Relaxed structures from a DFT study of P on S's site in free-standing monolayer MoSSe (Janus 2H)

They can include metastable forms and reference structures, such as a clean host or a free molecule. Learned potentials proposed many of the starting structures, and made any amorphous part.

A slab (Mo36PS35Se36, charge +1, net moment 2 μB), relaxed in HSE06:
108
Lattice="19.289 0 0 -9.6445 16.7047 0 0 0 19" pbc="T T F"
Se 3.226 1.845 7.903
Se 16.061 1.848 7.898
Se 0.001 1.857 7.939
Se 6.432 1.855 7.895
Se 9.646 1.856 7.889
Se 12.855 1.854 7.894
Se 4.821 4.641 7.897
Se 8.038 4.64 7.89
Se 11.251 4.641 7.89
Se 14.469 4.641 7.899
Se -1.605 4.651 7.906
Se 1.603 4.655 7.905
Se -3.217 7.429 7.895
Se 0 7.43 7.898
Se 3.216 7.427 7.896
Se 6.429 7.425 7.891
Se 9.646 7.426 7.889
Se 12.86 7.423 7.892
Se -4.821 10.209 7.89
Se -1.607 10.208 7.892
Se 1.606 10.211 7.891
Se 4.823 10.21 7.89
Se 8.038 10.207 7.89
Se 11.251 10.209 7.891
Se -6.426 12.988 7.894
Se -3.215 12.992 7.892
Se 0.001 12.993 7.889
Se 3.214 12.99 7.89
Se 6.425 12.989 7.893
Se 9.646 12.994 7.898
Se -8.026 15.772 7.905
Se -4.818 15.774 7.897
Se -1.606 15.774 7.89
Se 1.605 15.776 7.889
Se 4.821 15.775 7.9
Se 8.024 15.768 7.898
Mo 9.643 0 9.574
Mo 1.642 2.803 9.601
Mo 4.829 2.785 9.582
Mo 8.041 2.782 9.575
Mo 11.251 2.785 9.574
Mo 14.456 2.782 9.58
Mo 17.645 2.793 9.598
Mo -3.215 5.58 9.583
Mo 0 5.589 9.593
Mo 3.218 5.574 9.583
Mo 6.433 5.57 9.575
Mo 9.643 5.571 9.573
Mo 12.856 5.567 9.576
Mo -4.824 8.358 9.576
Mo -1.61 8.355 9.579
Mo 1.61 8.359 9.579
Mo 4.823 8.358 9.575
Mo 8.038 8.35 9.573
Mo 11.253 8.353 9.573
Mo -6.427 11.132 9.576
Mo -3.213 11.137 9.575
Mo -0.001 11.14 9.575
Mo 3.214 11.135 9.574
Mo 6.43 11.134 9.575
Mo 9.642 11.134 9.575
Mo -8.026 13.914 9.582
Mo -4.821 13.918 9.578
Mo -1.605 13.918 9.574
Mo 1.608 13.92 9.573
Mo 4.816 13.915 9.577
Mo 8.029 13.912 9.58
Mo -6.414 16.696 9.591
Mo -3.207 16.702 9.577
Mo 3.207 16.701 9.577
Mo 6.425 16.702 9.589
Mo 9.635 16.668 9.596
P 0.007 1.861 11.03
S 3.245 1.844 11.111
S 16.043 1.848 11.111
S 6.438 1.855 11.094
S 9.646 1.856 11.092
S 12.849 1.851 11.095
S 4.831 4.646 11.097
S 8.041 4.639 11.091
S 11.247 4.642 11.092
S 14.462 4.645 11.096
S -1.614 4.662 11.107
S 1.612 4.67 11.111
S -3.221 7.436 11.099
S 0.002 7.445 11.104
S 3.22 7.433 11.096
S 6.43 7.427 11.091
S 9.646 7.426 11.091
S 12.858 7.424 11.092
S -4.82 10.21 11.094
S -1.607 10.212 11.094
S 1.606 10.215 11.094
S 4.824 10.211 11.093
S 8.037 10.203 11.092
S 11.25 10.207 11.092
S -6.421 12.981 11.098
S -3.212 12.991 11.093
S 0.002 12.995 11.093
S 3.21 12.988 11.094
S 6.42 12.984 11.095
S 9.646 12.987 11.095
S -8.022 15.759 11.106
S -4.805 15.769 11.101
S -1.602 15.772 11.094
S 1.601 15.774 11.093
S 4.812 15.771 11.097
S 8.017 15.753 11.11

A slab (Mo36PS35Se36, net moment 1 μB), relaxed in HSE06:
108
Lattice="19.289 0 0 -9.6445 16.7047 0 0 0 19" pbc="T T F"
Se 3.228 1.847 7.9
Se 16.061 1.847 7.901
Se 0 1.856 7.931
Se 6.436 1.855 7.898
Se 9.645 1.856 7.898
Se 12.854 1.855 7.899
Se 4.822 4.64 7.901
Se 8.038 4.641 7.899
Se 11.252 4.641 7.899
Se 14.467 4.64 7.902
Se -1.606 4.656 7.901
Se 1.606 4.656 7.901
Se -3.217 7.43 7.898
Se 0 7.429 7.9
Se 3.217 7.43 7.898
Se 6.431 7.424 7.899
Se 9.645 7.424 7.899
Se 12.858 7.424 7.899
Se -4.822 10.208 7.897
Se -1.607 10.211 7.896
Se 1.608 10.211 7.896
Se 4.823 10.208 7.897
Se 8.038 10.207 7.899
Se 11.251 10.207 7.899
Se -6.425 12.988 7.898
Se -3.212 12.991 7.896
Se 0 12.993 7.896
Se 3.213 12.991 7.896
Se 6.426 12.988 7.898
Se 9.644 12.993 7.901
Se -8.023 15.77 7.9
Se -4.818 15.774 7.9
Se -1.605 15.776 7.896
Se 1.606 15.776 7.897
Se 4.818 15.774 7.901
Se 8.023 15.77 7.901
Mo 9.645 -0.001 9.58
Mo 1.638 2.801 9.592
Mo 4.833 2.78 9.582
Mo 8.04 2.784 9.581
Mo 11.249 2.784 9.581
Mo 14.456 2.78 9.583
Mo 17.651 2.802 9.593
Mo -3.217 5.579 9.583
Mo 0 5.582 9.589
Mo 3.217 5.579 9.582
Mo 6.431 5.569 9.582
Mo 9.645 5.568 9.582
Mo 12.858 5.569 9.582
Mo -4.823 8.355 9.581
Mo -1.609 8.359 9.581
Mo 1.609 8.359 9.581
Mo 4.824 8.355 9.581
Mo 8.038 8.352 9.582
Mo 11.252 8.352 9.582
Mo -6.428 11.134 9.581
Mo -3.214 11.137 9.579
Mo 0 11.138 9.579
Mo 3.214 11.137 9.579
Mo 6.428 11.134 9.581
Mo 9.645 11.135 9.582
Mo -8.028 13.913 9.582
Mo -4.817 13.916 9.581
Mo -1.606 13.92 9.579
Mo 1.606 13.92 9.579
Mo 4.817 13.916 9.581
Mo 8.029 13.913 9.583
Mo -6.418 16.698 9.589
Mo -3.208 16.702 9.581
Mo 3.209 16.703 9.581
Mo 6.418 16.698 9.59
Mo 9.645 16.669 9.592
P 0.001 1.856 11.018
S 3.239 1.848 11.104
S 16.05 1.849 11.104
S 6.439 1.853 11.098
S 9.645 1.855 11.097
S 12.85 1.853 11.099
S 4.825 4.642 11.096
S 8.038 4.64 11.097
S 11.251 4.64 11.097
S 14.464 4.642 11.097
S -1.613 4.665 11.104
S 1.613 4.665 11.104
S -3.217 7.434 11.098
S 0 7.439 11.099
S 3.217 7.434 11.098
S 6.43 7.425 11.097
S 9.645 7.424 11.097
S 12.859 7.425 11.097
S -4.821 10.209 11.097
S -1.607 10.213 11.097
S 1.607 10.213 11.097
S 4.821 10.209 11.097
S 8.037 10.207 11.097
S 11.253 10.207 11.097
S -6.422 12.986 11.098
S -3.211 12.991 11.097
S 0 12.992 11.096
S 3.211 12.991 11.097
S 6.423 12.986 11.098
S 9.645 12.989 11.096
S -8.018 15.759 11.104
S -4.81 15.769 11.099
S -1.604 15.774 11.097
S 1.604 15.774 11.097
S 4.81 15.769 11.1
S 8.019 15.759 11.104

A slab (Mo36PS35Se36, charge -1), relaxed in HSE06:
108
Lattice="19.289 0 0 -9.6445 16.7047 0 0 0 19" pbc="T T F"
Se 3.222 1.847 7.876
Se 16.067 1.847 7.876
Se 0 1.856 7.865
Se 6.432 1.853 7.891
Se 9.645 1.854 7.895
Se 12.857 1.853 7.891
Se 4.821 4.639 7.888
Se 8.037 4.638 7.894
Se 11.252 4.638 7.894
Se 14.468 4.639 7.888
Se -1.603 4.651 7.876
Se 1.603 4.651 7.876
Se -3.213 7.428 7.891
Se 0 7.429 7.89
Se 3.213 7.428 7.891
Se 6.428 7.425 7.894
Se 9.645 7.424 7.896
Se 12.861 7.425 7.894
Se -4.82 10.209 7.895
Se -1.606 10.211 7.895
Se 1.607 10.211 7.896
Se 4.82 10.21 7.896
Se 8.036 10.209 7.894
Se 11.253 10.209 7.894
Se -6.426 12.992 7.891
Se -3.212 12.992 7.895
Se 0 12.992 7.897
Se 3.212 12.992 7.896
Se 6.426 12.992 7.891
Se 9.645 12.994 7.888
Se -8.025 15.775 7.876
Se -4.818 15.774 7.89
Se -1.605 15.774 7.895
Se 1.606 15.774 7.896
Se 4.818 15.774 7.89
Se 8.026 15.775 7.877
Mo 0 0.008 9.549
Mo -1.6 2.78 9.549
Mo 1.601 2.78 9.549
Mo 4.822 2.781 9.565
Mo 8.037 2.782 9.575
Mo 11.253 2.782 9.576
Mo 14.467 2.781 9.565
Mo -3.212 5.569 9.565
Mo 0 5.574 9.566
Mo 3.213 5.569 9.565
Mo 6.428 5.567 9.573
Mo 9.645 5.567 9.576
Mo 12.861 5.567 9.573
Mo -4.82 8.353 9.575
Mo -1.606 8.355 9.574
Mo 1.606 8.355 9.574
Mo 4.82 8.353 9.576
Mo 8.036 8.353 9.576
Mo 11.253 8.353 9.576
Mo -6.428 11.138 9.575
Mo -3.213 11.137 9.578
Mo 0 11.138 9.579
Mo 3.213 11.137 9.578
Mo 6.428 11.138 9.576
Mo 9.645 11.139 9.573
Mo -8.035 13.922 9.565
Mo -4.819 13.92 9.574
Mo -1.606 13.92 9.579
Mo 1.606 13.92 9.579
Mo 4.819 13.92 9.575
Mo 8.035 13.922 9.565
Mo -6.424 16.702 9.566
Mo -3.213 16.702 9.574
Mo 0 16.703 9.578
Mo 3.213 16.702 9.575
Mo 6.425 16.702 9.566
P 0 1.856 11.135
S 3.2 1.856 11.077
S 6.424 1.855 11.088
S 9.645 1.855 11.092
S 12.865 1.855 11.088
S 16.089 1.856 11.077
S -1.6 4.627 11.077
S 1.6 4.627 11.077
S 4.814 4.635 11.081
S 8.034 4.639 11.09
S 11.255 4.639 11.09
S 14.475 4.635 11.081
S -3.211 7.42 11.088
S 0 7.423 11.087
S 3.211 7.42 11.088
S 6.427 7.423 11.09
S 9.645 7.424 11.091
S 12.862 7.423 11.09
S -4.821 10.209 11.092
S -1.607 10.208 11.094
S 1.607 10.208 11.094
S 4.822 10.209 11.092
S 8.037 10.212 11.09
S 11.252 10.212 11.09
S -6.431 12.998 11.088
S -3.215 12.993 11.093
S 0 12.993 11.096
S 3.215 12.993 11.094
S 6.432 12.998 11.088
S 9.645 13.002 11.081
S -8.044 15.79 11.077
S -4.823 15.777 11.087
S -1.608 15.776 11.093
S 1.608 15.776 11.094
S 4.824 15.777 11.088
S 8.045 15.79 11.077

A slab (Mo36PS35Se36, charge +1), relaxed in rev-vdW-DF2:
108
Lattice="19.416 0 0 -9.708 16.8147 0 0 0 19" pbc="T T F"
Se 3.243 1.861 7.912
Se 6.476 1.868 7.873
Se 9.708 1.87 7.859
Se 12.94 1.868 7.873
Se 16.173 1.861 7.912
Se -1.615 4.68 7.912
Se 1.615 4.68 7.912
Se 4.85 4.669 7.885
Se 8.089 4.673 7.862
Se 11.327 4.673 7.862
Se 14.566 4.668 7.885
Se -3.237 7.476 7.873
Se 0 7.472 7.882
Se 3.237 7.477 7.873
Se 6.473 7.471 7.862
Se 9.708 7.473 7.858
Se 12.943 7.471 7.862
Se -4.856 10.275 7.859
Se -1.618 10.276 7.859
Se 1.619 10.276 7.859
Se 4.855 10.275 7.859
Se 8.092 10.276 7.862
Se 11.323 10.276 7.862
Se -6.47 13.075 7.873
Se -3.236 13.078 7.859
Se 0 13.078 7.855
Se 3.236 13.078 7.86
Se 6.47 13.075 7.873
Se 9.708 13.083 7.885
Se -8.08 15.878 7.912
Se -4.855 15.881 7.882
Se -1.617 15.881 7.859
Se 1.618 15.881 7.859
Se 4.855 15.881 7.883
Se 8.08 15.878 7.912
Se 0 1.868 7.967
Mo 9.708 0 9.567
Mo 4.878 2.799 9.598
Mo 8.097 2.805 9.571
Mo 11.319 2.805 9.571
Mo 14.538 2.799 9.598
Mo -3.245 5.627 9.598
Mo 0 5.631 9.619
Mo 3.245 5.627 9.598
Mo 6.476 5.607 9.577
Mo 9.708 5.606 9.568
Mo 12.939 5.607 9.577
Mo -1.622 8.419 9.579
Mo 1.621 8.419 9.579
Mo 4.86 8.413 9.571
Mo 8.091 8.407 9.568
Mo 11.325 8.407 9.568
Mo 14.556 8.413 9.571
Mo -3.236 11.21 9.566
Mo 0 11.213 9.565
Mo 3.236 11.21 9.567
Mo 6.47 11.202 9.572
Mo 9.708 11.205 9.577
Mo 12.946 11.202 9.571
Mo -8.075 13.993 9.598
Mo -4.846 14.003 9.578
Mo -1.615 14.011 9.565
Mo 1.616 14.011 9.565
Mo 4.846 14.003 9.579
Mo 8.075 13.994 9.598
Mo -6.45 16.802 9.618
Mo -3.224 16.812 9.578
Mo 3.224 16.812 9.579
Mo 6.45 16.802 9.619
Mo 1.663 2.829 9.655
Mo 17.752 2.829 9.655
Mo 9.708 16.762 9.655
P 0 1.868 11.011
S 3.298 1.856 11.145
S 6.503 1.862 11.116
S 9.708 1.866 11.105
S 12.913 1.862 11.116
S 16.118 1.856 11.145
S -1.638 4.731 11.145
S 1.638 4.731 11.145
S 4.872 4.681 11.122
S 8.098 4.673 11.106
S 11.318 4.673 11.106
S 14.544 4.681 11.122
S -3.246 7.503 11.116
S 0 7.515 11.125
S 3.246 7.503 11.116
S 6.478 7.478 11.106
S 9.708 7.473 11.101
S 12.938 7.478 11.106
S -4.852 10.277 11.105
S -1.618 10.289 11.106
S 1.618 10.289 11.106
S 4.852 10.277 11.105
S 8.089 10.268 11.106
S 11.328 10.268 11.106
S -6.451 13.054 11.116
S -3.224 13.072 11.105
S 0 13.078 11.099
S 3.224 13.072 11.106
S 6.451 13.054 11.116
S 9.708 13.057 11.122
S -8.048 15.833 11.145
S 8.048 15.833 11.145
S -4.818 15.86 11.125
S -1.606 15.874 11.105
S 1.606 15.874 11.106
S 4.818 15.86 11.126

A slab (Mo36PS35Se36, net moment 1 μB), relaxed in rev-vdW-DF2:
108
Lattice="19.416 0 0 -9.708 16.8147 0 0 0 19" pbc="T T F"
Se 0 1.869 7.916
Se 3.244 1.86 7.889
Se 6.474 1.866 7.877
Se 9.707 1.868 7.871
Se 12.941 1.867 7.873
Se 16.174 1.86 7.884
Se -1.614 4.682 7.885
Se 1.614 4.682 7.888
Se 4.85 4.668 7.88
Se 8.088 4.67 7.872
Se 11.326 4.671 7.87
Se 14.565 4.67 7.878
Se -3.236 7.477 7.874
Se 0 7.476 7.878
Se 3.236 7.477 7.874
Se 6.472 7.472 7.871
Se 9.708 7.473 7.87
Se 12.944 7.473 7.871
Se -4.854 10.277 7.871
Se -1.618 10.278 7.87
Se 1.618 10.278 7.869
Se 4.854 10.276 7.869
Se 8.091 10.276 7.871
Se 11.325 10.277 7.872
Se -6.469 13.077 7.877
Se -3.236 13.078 7.872
Se -0.001 13.078 7.869
Se 3.235 13.078 7.869
Se 6.47 13.076 7.873
Se 9.709 13.082 7.879
Se -8.078 15.88 7.889
Se -4.853 15.88 7.882
Se -1.618 15.88 7.872
Se 1.616 15.88 7.869
Se 4.853 15.879 7.877
Se 8.081 15.879 7.886
Mo 9.708 -0.001 9.578
Mo 1.641 2.817 9.609
Mo 4.865 2.799 9.589
Mo 8.093 2.802 9.58
Mo 11.323 2.802 9.578
Mo 14.551 2.799 9.584
Mo 17.773 2.817 9.607
Mo -3.239 5.617 9.585
Mo -0.001 5.621 9.597
Mo 3.238 5.617 9.587
Mo 6.473 5.605 9.581
Mo 9.708 5.605 9.577
Mo 12.942 5.606 9.579
Mo -4.856 8.41 9.579
Mo -1.619 8.415 9.581
Mo 1.619 8.415 9.581
Mo 4.855 8.41 9.578
Mo 8.09 8.407 9.577
Mo 11.325 8.407 9.577
Mo -6.471 11.208 9.58
Mo -3.235 11.21 9.579
Mo 0 11.212 9.577
Mo 3.235 11.211 9.576
Mo 6.47 11.207 9.578
Mo 9.707 11.209 9.581
Mo -8.082 14.005 9.588
Mo -4.849 14.008 9.585
Mo -1.617 14.011 9.579
Mo 1.616 14.011 9.576
Mo 4.849 14.007 9.579
Mo 8.082 14.005 9.586
Mo -6.458 16.808 9.601
Mo -3.23 16.812 9.585
Mo 3.23 16.812 9.58
Mo 6.459 16.807 9.595
Mo 9.708 16.789 9.608
P -0.002 1.869 11.071
S 3.262 1.863 11.131
S 6.484 1.865 11.12
S 9.709 1.867 11.113
S 12.933 1.865 11.115
S 16.152 1.86 11.127
S -1.626 4.698 11.128
S 1.623 4.699 11.128
S 4.858 4.675 11.118
S 8.092 4.671 11.113
S 11.324 4.671 11.111
S 14.557 4.673 11.115
S -3.239 7.485 11.116
S 0 7.494 11.121
S 3.239 7.486 11.116
S 6.473 7.475 11.112
S 9.708 7.473 11.11
S 12.942 7.475 11.112
S -4.853 10.276 11.114
S -1.617 10.282 11.114
S 1.618 10.283 11.113
S 4.853 10.277 11.112
S 8.089 10.273 11.112
S 11.326 10.273 11.113
S -6.464 13.07 11.119
S -3.23 13.075 11.116
S 0.001 13.078 11.112
S 3.231 13.076 11.112
S 6.463 13.069 11.115
S 9.707 13.073 11.117
S -8.07 15.862 11.13
S -4.837 15.871 11.125
S -1.612 15.877 11.116
S 1.614 15.877 11.113
S 4.838 15.871 11.118
S 8.07 15.862 11.127

A slab (Mo36PS35Se36, charge -1), relaxed in rev-vdW-DF2:
108
Lattice="19.416 0 0 -9.708 16.8147 0 0 0 19" pbc="T T F"
Se 0.001 1.869 7.844
Se 16.176 1.86 7.85
Se 3.24 1.86 7.854
Se 6.473 1.864 7.864
Se 9.707 1.866 7.866
Se 12.942 1.865 7.861
Se -1.613 4.679 7.851
Se 1.613 4.678 7.853
Se 4.851 4.669 7.862
Se 8.088 4.668 7.867
Se 11.326 4.669 7.865
Se 14.564 4.67 7.859
Se -3.234 7.477 7.861
Se 0 7.478 7.861
Se 3.234 7.476 7.863
Se 6.47 7.473 7.866
Se 9.708 7.473 7.867
Se 12.945 7.474 7.865
Se -4.852 10.277 7.866
Se -1.617 10.279 7.865
Se 1.617 10.278 7.864
Se 4.852 10.277 7.865
Se 8.089 10.277 7.866
Se 11.327 10.278 7.867
Se -6.468 13.079 7.864
Se -3.234 13.078 7.867
Se -0.001 13.079 7.866
Se 3.233 13.078 7.864
Se 6.469 13.078 7.861
Se 9.709 13.081 7.861
Se -8.079 15.881 7.855
Se -4.851 15.879 7.864
Se -1.617 15.879 7.866
Se 1.616 15.879 7.864
Se 4.851 15.878 7.86
Se 8.082 15.881 7.852
Mo 0.001 0.01 9.552
Mo -1.61 2.798 9.551
Mo 1.609 2.798 9.553
Mo 4.854 2.799 9.565
Mo 8.089 2.799 9.572
Mo 11.327 2.799 9.57
Mo 14.562 2.799 9.561
Mo -3.234 5.607 9.561
Mo -0.001 5.612 9.564
Mo 3.232 5.607 9.564
Mo 6.469 5.603 9.57
Mo 9.708 5.603 9.572
Mo 12.946 5.604 9.568
Mo -4.851 8.409 9.571
Mo -1.617 8.411 9.569
Mo 1.616 8.412 9.569
Mo 4.851 8.409 9.571
Mo 8.089 8.408 9.572
Mo 11.327 8.408 9.572
Mo -6.469 11.212 9.572
Mo -3.234 11.211 9.573
Mo 0 11.212 9.572
Mo 3.234 11.211 9.571
Mo 6.469 11.212 9.571
Mo 9.707 11.213 9.57
Mo -8.087 14.014 9.565
Mo -4.85 14.012 9.572
Mo -1.616 14.011 9.574
Mo 1.617 14.011 9.572
Mo 4.85 14.012 9.568
Mo 8.087 14.014 9.563
Mo -6.465 16.812 9.568
Mo -3.234 16.811 9.572
Mo 0 16.812 9.572
Mo 3.234 16.811 9.568
Mo 6.467 16.812 9.563
S 3.223 1.868 11.097
S 6.467 1.866 11.104
S 9.709 1.866 11.105
S 12.95 1.866 11.101
S 16.193 1.867 11.092
S -1.612 4.66 11.093
S 1.609 4.661 11.095
S 4.845 4.667 11.098
S 8.087 4.669 11.104
S 11.329 4.668 11.103
S 14.57 4.666 11.095
S -3.232 7.47 11.101
S 0 7.475 11.102
S 3.231 7.471 11.102
S 6.469 7.472 11.104
S 9.708 7.473 11.104
S 12.947 7.472 11.103
S -4.852 10.276 11.105
S -1.617 10.277 11.106
S 1.617 10.277 11.106
S 4.852 10.277 11.105
S 8.089 10.279 11.104
S 11.326 10.279 11.104
S -6.472 13.083 11.104
S -3.234 13.078 11.107
S 0.001 13.078 11.107
S 3.235 13.079 11.105
S 6.472 13.084 11.101
S 9.707 13.087 11.097
S -8.096 15.893 11.095
S -4.853 15.88 11.105
S -1.617 15.879 11.107
S 1.618 15.879 11.105
S 4.854 15.88 11.101
S 8.096 15.893 11.094
P -0.002 1.869 11.156
